Relaxed structures: Fm-3m Rb2Te(110) on Pm-3m BaSnO3(110)

1 cell of Rb2Te(110) on 2 of BaSnO3(110), with [1-10] along [1-10]; the film is strained by −2.9% and −2.9% in the plane and +2.7% along its normal. The learned potential PET-MAD placed the film on the substrate, for up to three pairs of terminations. DFT then relaxed up to 6 Å on each side of the interface, with the rest of the substrate held and the rest of the film rigid, and the same atoms of each slab alone.

The interface (14 Ba, 42 O, 12 Rb, 14 Sn and 6 Te atoms), relaxed in r2SCAN+rVV10:
88
Lattice="0 5.8312 0 -8.2465 0 0 0 0 50.4" pbc="T T F"
O -6.184 4.471 6.668
O -2.061 4.471 6.668
Ba -8.245 5.684 7.676
Ba -4.122 5.684 7.676
O -8.245 2.621 7.82
O -4.122 2.621 7.82
Sn -6.183 2.974 7.917
Sn -2.06 2.974 7.917
O -6.185 1.304 9.115
O -2.061 1.304 9.115
O -6.188 4.23 9.488
O -2.065 4.23 9.488
O -4.124 0.017 10.747
O -0.001 0.017 10.747
Ba -4.126 2.889 10.798
Ba -0.003 2.889 10.798
Sn -6.185 5.826 10.751
Sn -2.062 5.826 10.751
O -6.185 1.458 12.22
O -2.062 1.458 12.22
O -6.185 4.373 12.22
O -2.062 4.373 12.22
Ba -4.123 0 13.678
Ba 0 0 13.678
Sn -6.185 2.916 13.678
O -4.123 2.916 13.678
Sn -2.062 2.916 13.678
O 0 2.916 13.678
O -6.185 1.458 15.136
O -2.062 1.458 15.136
O -6.185 4.373 15.136
O -2.062 4.373 15.136
Sn -6.185 0 16.593
O -4.123 0 16.593
Sn -2.062 0 16.593
O 0 0 16.593
Ba -4.123 2.916 16.593
Ba 0 2.916 16.593
O -6.185 1.458 18.051
O -2.062 1.458 18.051
O -6.185 4.373 18.051
O -2.062 4.373 18.051
Ba -4.123 0 19.509
Ba 0 0 19.509
Sn -6.185 2.916 19.509
O -4.123 2.916 19.509
Sn -2.062 2.916 19.509
O 0 2.916 19.509
O -6.185 1.458 20.967
O -2.062 1.458 20.967
O -6.185 4.373 20.967
O -2.062 4.373 20.967
O -8.243 0.017 22.435
O -4.127 0.017 22.435
Sn -2.062 0.012 22.415
Ba -8.221 2.897 22.425
Ba -4.148 2.897 22.425
Sn -6.185 5.808 22.438
O -2.061 4.311 23.732
O -6.185 4.253 23.78
O -6.185 1.361 24.016
O -2.061 1.373 23.993
Sn -2.061 3.019 25.256
Ba -8.197 5.758 25.345
Ba -4.172 5.758 25.345
O -4.073 2.717 25.355
O -0.05 2.716 25.356
Sn -6.185 2.885 25.436
O -6.184 4.489 26.532
O -2.061 4.454 26.61
Te -6.184 1.289 28.204
Rb -4.101 4.048 28.46
Rb -0.021 4.048 28.459
Rb -8.184 1.121 31.412
Rb -4.182 1.121 31.412
Te -2.06 4.03 31.52
Te -6.182 1.101 34.526
Rb -4.072 4.016 34.525
Rb -0.047 4.017 34.524
Rb -8.196 1.1 37.607
Rb -4.17 1.101 37.605
Te -2.059 4.016 37.607
Rb -4.075 4.02 40.637
Rb -0.045 4.023 40.64
Te -6.189 1.107 40.747
Te -2.069 4.029 43.619
Rb -4.066 1.116 43.746
Rb -0.076 1.109 43.733

The strained slab of Fm-3m Rb2Te(110) alone (12 Rb and 6 Te atoms), relaxed in r2SCAN+rVV10:
18
Lattice="0 5.8312 0 -8.2465 0 0 0 0 28.8" pbc="T T F"
Rb -8.187 3.949 6.718
Rb -4.195 3.94 6.73
Te -6.19 1.029 6.845
Te -2.062 3.947 9.722
Rb -8.197 1.03 9.826
Rb -4.165 1.032 9.825
Te -6.178 1.025 12.861
Rb -4.069 3.94 12.861
Rb -0.043 3.941 12.859
Rb -8.192 1.024 15.943
Rb -4.166 1.025 15.941
Te -2.055 3.94 15.943
Rb -4.071 3.944 18.973
Rb -0.042 3.946 18.975
Te -6.186 1.031 19.083
Te -2.066 3.952 21.954
Rb -4.062 1.04 22.082
Rb -0.072 1.033 22.068
